Relaxed structures: Cm ScAl3N4(010) [wurtzite (11-20)] on Pnma NdRhO3(011)

2 cells of ScAl3N4(010) on 2 of NdRhO3(011), with [100] along [11-1]; the film is strained by +1.5% and −4.3% in the plane and +1.3% along its normal. The learned potential PET-MAD placed the film on the substrate, for up to three pairs of terminations. DFT then relaxed up to 6 Å on each side of the interface, with the rest of the substrate held and the rest of the film rigid, and the same atoms of each slab alone.

The interface (72 Al, 96 N, 40 Nd, 120 O, 40 Rh and 24 Sc atoms), relaxed in r2SCAN+rVV10:
392
Lattice="5.8228 9.4283 0 -5.8228 9.4283 0 0 0 56" pbc="T T F"
O -1.377 6.21 7.526
O -1.377 15.639 7.526
Rh -3.103 5.487 7.568
Rh 2.719 5.487 7.568
O 1.13 6.312 7.606
O 1.13 15.741 7.606
O -1.735 10.902 7.705
O 4.088 10.902 7.705
Nd -2.429 8.749 7.843
Nd 3.394 8.749 7.843
Nd -0.246 3.302 8.031
Nd -0.246 12.73 8.031
O -4.539 11.085 8.253
O 1.284 11.085 8.253
O -0.285 8.569 8.393
O -0.285 17.998 8.393
O -2.544 13.383 8.61
O 3.279 13.383 8.61
Rh -0.155 6.716 9.049
Rh -0.155 16.144 9.049
Rh -2.888 11.519 9.228
Rh 2.935 11.519 9.228
O 0.19 4.758 9.805
O 0.19 14.186 9.805
O -2.99 9.552 9.885
O 2.833 9.552 9.885
O -1.045 2.298 10.246
O -1.045 11.726 10.246
O -1.768 6.986 10.319
O 4.055 6.986 10.319
Nd -5.416 9.812 10.256
Nd 0.407 9.812 10.256
Nd 2.487 5.209 10.53
Nd 2.487 14.637 10.53
O 1.164 7.351 10.69
O 1.164 16.779 10.69
O -4.056 12.096 10.854
O 1.767 12.096 10.854
Rh 0.018 3.532 11.461
Rh -2.916 8.257 11.464
Rh 2.907 8.257 11.464
Rh 0.018 12.961 11.461
O -1.757 4.423 12.086
O -1.121 9.136 12.059
O 4.702 9.136 12.059
O -1.757 13.851 12.086
Nd -0.398 6.62 12.415
Nd -2.489 11.294 12.435
Nd 3.334 11.294 12.435
Nd -0.399 16.048 12.415
O 1.142 4.84 12.649
O -4.053 9.554 12.649
O 1.77 9.554 12.649
O 1.142 14.268 12.649
O -0.194 2.28 13.076
O -2.717 6.994 13.076
O 3.106 6.994 13.076
O -0.194 11.708 13.076
Rh 0 0.348 13.694
Rh -2.911 5.062 13.694
Rh 2.911 5.062 13.694
Rh 0 9.776 13.694
O 0.194 7.843 14.311
O -3.106 12.557 14.311
O 2.717 12.557 14.311
O 0.194 17.272 14.311
O -1.142 5.284 14.737
O -1.77 9.998 14.737
O 4.053 9.998 14.737
O -1.142 14.712 14.737
Nd 0.446 3.538 14.905
Nd -3.357 8.252 14.905
Nd 2.465 8.252 14.905
Nd 0.446 12.966 14.905
O 1.77 5.68 15.313
O -4.681 10.394 15.313
O 1.142 10.394 15.313
O 1.77 15.108 15.313
Rh 0 6.575 15.894
Rh -2.911 11.289 15.894
Rh 2.911 11.289 15.894
Rh 0 16.003 15.894
O -1.142 2.756 16.475
O -1.77 7.471 16.475
O 4.053 7.471 16.475
O -1.142 12.185 16.475
Nd -2.465 4.899 16.884
Nd -0.446 9.613 16.884
Nd 5.377 9.613 16.884
Nd -2.465 14.327 16.884
O 1.77 3.152 17.051
O -4.681 7.867 17.051
O 1.142 7.867 17.051
O 1.77 12.581 17.051
O -0.194 5.307 17.478
O -2.717 10.021 17.478
O 3.106 10.021 17.478
O -0.194 14.735 17.478
Rh 0 3.374 18.095
Rh -2.911 8.089 18.095
Rh 2.911 8.089 18.095
Rh 0 12.803 18.095
O 0.194 1.442 18.713
O -3.106 6.156 18.713
O 2.717 6.156 18.713
O 0.194 10.87 18.713
O -1.77 3.597 19.139
O -1.142 8.311 19.139
O 4.681 8.311 19.139
O -1.77 13.025 19.139
Nd 0.446 6.565 19.307
Nd -3.358 11.279 19.307
Nd 2.465 11.279 19.307
Nd 0.446 15.993 19.307
O 1.142 3.993 19.715
O -4.053 8.707 19.715
O 1.77 8.707 19.715
O 1.142 13.421 19.715
Rh 0 0.174 20.296
Rh -2.911 4.888 20.296
Rh 2.911 4.888 20.296
Rh 0 9.602 20.296
O -1.142 5.783 20.877
O -1.77 10.497 20.877
O 4.053 10.497 20.877
O -1.142 15.212 20.877
Nd -0.446 3.211 21.286
Nd -2.465 7.926 21.286
Nd 3.357 7.926 21.286
Nd -0.446 12.64 21.286
O 1.77 6.179 21.453
O -4.681 10.893 21.453
O 1.142 10.893 21.453
O 1.77 15.608 21.453
O -0.194 8.334 21.88
O -2.717 13.048 21.88
O 3.106 13.048 21.88
O -0.194 17.762 21.88
Rh 0 6.401 22.497
Rh -2.911 11.116 22.497
Rh 2.911 11.116 22.497
Rh 0 15.83 22.497
O 0.194 4.469 23.114
O -3.106 9.183 23.114
O 2.717 9.183 23.114
O 0.194 13.897 23.114
O -1.127 11.392 23.395
O -1.095 1.97 23.513
O -1.762 6.6 23.514
O 4.068 6.64 23.539
Nd 2.512 4.889 23.748
Nd -5.363 9.605 23.699
Nd 0.422 9.629 23.727
Nd 2.456 14.293 23.745
O 1.168 7.021 24.096
O -4.004 11.723 24.134
O 1.722 11.755 24.096
O 1.115 16.415 24.142
Rh 0.062 3.257 24.699
Rh -2.897 7.907 24.655
Rh 2.952 7.937 24.684
Rh -0.134 12.598 24.68
O -1.083 8.674 25.226
O 4.609 8.905 25.259
O -1.702 4.118 25.387
O -1.87 13.523 25.387
Nd -0.435 6.288 25.642
Nd 3.436 11.078 25.617
O -4.08 9.082 25.758
O 1.136 13.813 25.765
O 1.123 4.594 25.878
O 1.829 9.314 25.86
Nd -0.3 15.683 26.01
O 0.11 1.938 26.197
O -2.724 6.628 26.224
O -0.502 11.331 26.218
O 3.236 6.697 26.274
Nd -2.985 11.16 26.336
Rh -0.15 9.432 26.86
Rh 5.805 9.41 26.856
Rh 2.82 14.149 26.997
Rh 2.818 4.865 27.064
O 0.407 7.659 27.396
O 2.893 12.273 27.514
O -1.859 9.613 27.698
O 4.3 10.149 27.835
Nd 2.706 8.394 27.943
O -1.211 14.115 27.855
Nd -3.39 7.882 28.02
Nd 0.659 12.414 27.97
O 1.333 15.056 28.022
O -0.344 17.179 27.967
O -4.515 9.999 28.136
O -3.613 12.616 28.082
Nd -0.166 2.714 28.325
O -1.651 4.937 28.518
O 2.081 6.049 28.612
O 0.976 10.061 28.562
Rh 0.224 6.735 29.076
Rh -0.331 14.981 29.303
N -1.458 7.553 29.947
Sc -2.76 12.749 29.978
Sc -0.234 17.84 30.013
Al -1.65 5.663 30.197
Al 1.422 10.445 30.304
N 1.675 12.287 30.301
N 0.192 0.928 30.476
N 0.223 5.258 30.54
Al 2.058 5.975 30.489
N -4.292 7.453 30.5
N 3.084 9.539 30.468
N -1.109 11.814 30.484
N -2.058 14.649 30.535
Al -2.774 8.367 30.848
Al 0.093 13.134 30.779
Al 4.338 10.774 30.898
Sc 0.014 7.923 31.647
N 1.801 3.047 31.684
N -2.468 5.499 31.884
Al -4.46 10.676 31.889
Sc 2.656 12.99 31.911
N -1.036 17.072 31.86
Al 0.204 3.969 31.953
N 1.898 7.107 32.011
Al 3.138 8.494 32.012
N 0.539 9.897 31.95
Al -1.13 10.807 32.002
Al 1.639 15.75 32.007
N -1.277 2.712 32.113
N -2.744 9.724 32.052
Al -1.344 15.279 32.109
N 0.356 14.355 32.183
N -1.1 7.67 33.379
Sc -2.948 12.85 33.433
Al -1.468 5.859 33.508
Sc -0.08 17.724 33.516
N 0.272 4.964 33.596
Al 1.81 6.185 33.639
N -4.072 7.305 33.632
Al -2.703 8.619 33.636
N 3.241 9.639 33.596
N -5.27 10.257 33.578
Al 1.463 10.457 33.555
N -1.115 11.887 33.604
N 1.791 12.264 33.599
Al 4.652 11.034 33.676
Al 0.22 13.239 33.719
N -2.304 14.781 33.659
Sc -0.078 8.136 35.119
N -3.966 12.392 35.141
Al 0.245 3.905 35.205
N -2.325 5.447 35.16
N 1.793 7.239 35.21
Al 3.152 8.589 35.22
N -2.612 9.664 35.219
N 0.581 10.064 35.212
Al -4.332 10.592 35.194
Al -1.117 10.925 35.225
Sc 2.844 12.921 35.19
N 0.322 14.375 35.243
Al -1.398 15.266 35.227
Al 1.779 15.692 35.204
N -1.066 17.072 35.171
N -1.127 2.575 35.267
N 0.307 4.957 36.818
Al -1.421 5.841 36.819
Al 1.801 6.236 36.819
N -4.012 7.234 36.818
N -1.095 7.645 36.82
Al -2.673 8.611 36.819
N 3.218 9.671 36.818
N -5.219 10.121 36.819
Al 1.49 10.556 36.819
Al 4.712 10.95 36.819
N -1.101 11.948 36.818
N 1.816 12.359 36.82
Sc -2.948 12.89 36.82
Al 0.238 13.325 36.819
N -2.308 14.835 36.819
Sc -0.037 17.605 36.82
N -1.101 2.52 38.44
Al 0.238 3.897 38.44
N -2.308 5.407 38.441
N 1.811 7.234 38.44
Sc -0.037 8.176 38.442
Al 3.149 8.611 38.44
N -2.605 9.671 38.44
N 0.604 10.121 38.441
Al -4.332 10.556 38.441
Al -1.111 10.95 38.44
N -4.007 12.359 38.442
Sc 2.875 12.89 38.442
N 0.307 14.385 38.44
Al -1.421 15.27 38.441
Al 1.801 15.664 38.44
N -1.095 17.073 38.442
N 0.307 4.957 40.062
Al -1.421 5.841 40.063
Al 1.801 6.236 40.062
N -4.012 7.234 40.062
N -1.095 7.645 40.064
Al -2.673 8.611 40.062
N 3.218 9.671 40.062
N -5.219 10.121 40.063
Al 1.49 10.556 40.063
Al 4.712 10.95 40.062
N -1.101 11.948 40.062
N 1.816 12.359 40.064
Sc -2.948 12.89 40.064
Al 0.238 13.325 40.062
N -2.308 14.835 40.063
Sc -0.037 17.605 40.064
N -1.101 2.52 41.684
Al 0.238 3.897 41.684
N -2.308 5.407 41.685
N 1.811 7.234 41.684
Sc -0.037 8.176 41.686
Al 3.149 8.611 41.684
N -2.605 9.671 41.684
N 0.604 10.121 41.685
Al -4.332 10.556 41.685
Al -1.111 10.95 41.684
N -4.007 12.359 41.686
Sc 2.875 12.89 41.686
N 0.307 14.385 41.684
Al -1.421 15.27 41.685
Al 1.801 15.664 41.684
N -1.095 17.073 41.686
N 0.307 4.957 43.306
Al -1.421 5.841 43.307
Al 1.801 6.236 43.306
N -4.012 7.234 43.306
N -1.095 7.645 43.308
Al -2.673 8.611 43.306
N 3.218 9.671 43.306
N -5.219 10.121 43.307
Al 1.49 10.556 43.307
Al 4.712 10.95 43.306
N -1.101 11.948 43.306
N 1.816 12.359 43.308
Sc -2.948 12.89 43.308
Al 0.238 13.325 43.306
N -2.308 14.835 43.307
Sc -0.037 17.605 43.308
N -1.123 2.517 44.896
Al 0.229 3.87 44.888
N -2.326 5.404 44.92
N 1.788 7.231 44.896
Al 3.14 8.584 44.888
N -2.604 9.657 44.91
N 0.585 10.118 44.92
Al -4.331 10.566 44.919
Al -1.129 10.95 44.876
N 0.307 14.371 44.91
Al -1.419 15.28 44.919
Al 1.782 15.664 44.876
Sc -0.058 8.171 44.968
N -3.98 12.37 44.983
Sc 2.853 12.885 44.968
N -1.068 17.084 44.983
N 0.28 4.919 46.516
Al 1.712 6.244 46.536
N -4.054 7.288 46.465
Al -2.668 8.572 46.521
N 3.191 9.633 46.516
N -5.269 10.166 46.548
Al 4.624 10.958 46.536
N -1.143 12.002 46.465
Al 0.243 13.286 46.521
N -2.358 14.88 46.548
Al -1.448 5.804 46.576
Al 1.463 10.518 46.576
N -1.081 7.615 46.653
N 1.831 12.329 46.653
Sc -2.994 12.946 46.682
Sc -0.083 17.66 46.682
Al -1.147 10.746 47.791
Al 1.764 15.46 47.791
Al 0.148 3.654 47.903
Al 3.06 8.368 47.903
Al -4.158 10.665 47.947
Al -1.246 15.379 47.947
N -1.277 2.578 48.035
N 1.634 7.293 48.035
N -2.62 9.713 48.009
N 0.291 14.427 48.009
N -2.436 5.336 48.096
N 0.476 10.05 48.096
N 1.749 2.974 48.329
N 4.661 7.688 48.329
Sc -0.109 8.145 48.371
Sc 2.802 12.859 48.371

The slab of Pnma NdRhO3(011) alone (40 Nd, 120 O and 40 Rh atoms), relaxed in r2SCAN+rVV10:
200
Lattice="5.8228 9.4283 0 -5.8228 9.4283 0 0 0 34.56" pbc="T T F"
O -1.377 6.21 6.71
O -1.377 15.639 6.71
Rh -3.103 5.487 6.752
Rh 2.719 5.487 6.752
O 1.13 6.312 6.79
O 1.13 15.741 6.79
O -1.735 10.902 6.889
O 4.088 10.902 6.889
Nd -2.429 8.749 7.027
Nd 3.394 8.749 7.027
Nd -0.246 3.302 7.216
Nd -0.246 12.73 7.216
O -4.539 11.085 7.437
O 1.284 11.085 7.437
O -0.285 8.569 7.577
O -0.285 17.998 7.577
O -2.544 13.383 7.794
O 3.279 13.383 7.794
Rh -0.155 6.716 8.233
Rh -0.155 16.144 8.233
Rh -2.888 11.519 8.412
Rh 2.935 11.519 8.412
O 0.19 4.758 8.989
O 0.19 14.186 8.989
O -2.99 9.552 9.069
O 2.833 9.552 9.069
O -1.045 2.298 9.43
Nd -5.416 9.812 9.44
Nd 0.407 9.812 9.44
O -1.045 11.726 9.43
O -1.768 6.986 9.504
O 4.055 6.986 9.504
Nd 2.487 5.209 9.714
Nd 2.487 14.637 9.714
O 1.164 7.351 9.874
O 1.164 16.779 9.874
O -4.056 12.096 10.039
O 1.767 12.096 10.039
Rh 0.018 3.532 10.645
Rh -2.916 8.257 10.649
Rh 2.907 8.257 10.649
Rh 0.018 12.961 10.645
O -1.121 9.136 11.243
O 4.702 9.136 11.243
O -1.757 4.423 11.27
O -1.757 13.851 11.27
Nd -0.398 6.62 11.599
Nd -2.489 11.294 11.62
Nd 3.334 11.294 11.62
Nd -0.399 16.048 11.599
O 1.142 4.84 11.834
O -4.053 9.554 11.834
O 1.77 9.554 11.834
O 1.142 14.268 11.834
O -0.194 2.28 12.26
O -2.717 6.994 12.26
O 3.106 6.994 12.26
O -0.194 11.708 12.26
Rh 0 0.348 12.878
Rh -2.911 5.062 12.878
Rh 2.911 5.062 12.878
Rh 0 9.776 12.878
O 0.194 7.843 13.495
O -3.106 12.557 13.495
O 2.717 12.557 13.495
O 0.194 17.272 13.495
O -1.142 5.284 13.922
O -1.77 9.998 13.922
O 4.053 9.998 13.922
O -1.142 14.712 13.922
Nd 0.446 3.538 14.089
Nd -3.357 8.252 14.089
Nd 2.465 8.252 14.089
Nd 0.446 12.966 14.089
O 1.77 5.68 14.498
O -4.681 10.394 14.498
O 1.142 10.394 14.498
O 1.77 15.108 14.498
Rh 0 6.575 15.079
Rh -2.911 11.289 15.079
Rh 2.911 11.289 15.079
Rh 0 16.003 15.079
O -1.142 2.756 15.66
O -1.77 7.471 15.66
O 4.053 7.471 15.66
O -1.142 12.185 15.66
Nd -2.465 4.899 16.068
Nd -0.446 9.613 16.068
Nd 5.377 9.613 16.068
Nd -2.465 14.327 16.068
O 1.77 3.152 16.236
O -4.681 7.867 16.236
O 1.142 7.867 16.236
O 1.77 12.581 16.236
O -0.194 5.307 16.662
O -2.717 10.021 16.662
O 3.106 10.021 16.662
O -0.194 14.735 16.662
Rh 0 3.374 17.28
Rh -2.911 8.089 17.28
Rh 2.911 8.089 17.28
Rh 0 12.803 17.28
O 0.194 1.442 17.897
O -3.106 6.156 17.897
O 2.717 6.156 17.897
O 0.194 10.87 17.897
O -1.77 3.597 18.323
O -1.142 8.311 18.323
O 4.681 8.311 18.323
O -1.77 13.025 18.323
Nd 0.446 6.565 18.491
Nd -3.358 11.279 18.491
Nd 2.465 11.279 18.491
Nd 0.446 15.993 18.491
O 1.142 3.993 18.899
O -4.053 8.707 18.899
O 1.77 8.707 18.899
O 1.142 13.421 18.899
Rh 0 0.174 19.48
Rh -2.911 4.888 19.48
Rh 2.911 4.888 19.48
Rh 0 9.602 19.48
O -1.142 5.783 20.061
O -1.77 10.497 20.061
O 4.053 10.497 20.061
O -1.142 15.212 20.061
Nd -0.446 3.211 20.47
Nd -2.465 7.926 20.47
Nd 3.357 7.926 20.47
Nd -0.446 12.64 20.47
O 1.77 6.179 20.637
O -4.681 10.893 20.637
O 1.142 10.893 20.637
O 1.77 15.608 20.637
O -0.194 8.334 21.064
O -2.717 13.048 21.064
O 3.106 13.048 21.064
O -0.194 17.762 21.064
Rh 0 6.401 21.681
Rh -2.911 11.116 21.681
Rh 2.911 11.116 21.681
Rh 0 15.83 21.681
O 0.194 4.469 22.299
O -3.106 9.183 22.299
O 2.717 9.183 22.299
O 0.194 13.897 22.299
O -1.15 1.918 22.729
O -1.79 6.621 22.684
O 4.033 6.621 22.684
O -1.15 11.346 22.729
Nd 2.476 4.864 22.904
Nd -5.365 9.609 22.897
Nd 0.458 9.609 22.897
Nd 2.476 14.292 22.904
O 1.16 7.044 23.279
O -4.049 11.744 23.307
O 1.774 11.744 23.307
O 1.16 16.472 23.279
Rh -0.004 3.21 23.882
Rh -2.892 7.924 23.883
Rh 2.931 7.924 23.883
Rh -0.004 12.638 23.882
O -1.125 8.78 24.422
O 4.698 8.78 24.422
O -1.772 4.134 24.59
O -1.772 13.563 24.59
Nd -0.469 6.241 24.727
Nd -0.469 15.669 24.727
O 1.149 4.519 24.958
Nd -2.449 11.03 24.972
Nd 3.373 11.03 24.972
O 1.149 13.948 24.958
O -3.972 9.185 25.08
O 1.851 9.185 25.08
O -0.117 1.884 25.432
O -0.117 11.312 25.432
O -2.695 6.676 25.527
O 3.127 6.676 25.527
Rh -0.02 9.329 26.08
Rh -0.02 18.757 26.08
Rh 2.738 4.713 26.227
Rh 2.738 14.141 26.227
O 0.311 7.439 26.629
O 0.311 16.867 26.629
O -3.192 12.248 26.787
O 2.631 12.248 26.787
O -1.688 9.781 27.007
O 4.135 9.781 27.007
Nd -3.234 8.202 27.186
Nd 2.588 8.202 27.185
Nd 0.547 2.609 27.42
Nd 0.547 12.037 27.42
O -1.828 5.12 27.671
O 1.455 5.092 27.741
Rh -0.224 5.905 27.689
O -4.73 9.894 27.698
O 1.093 9.894 27.698
O -1.828 14.548 27.671
O 1.456 14.521 27.741
Rh -0.224 15.333 27.689
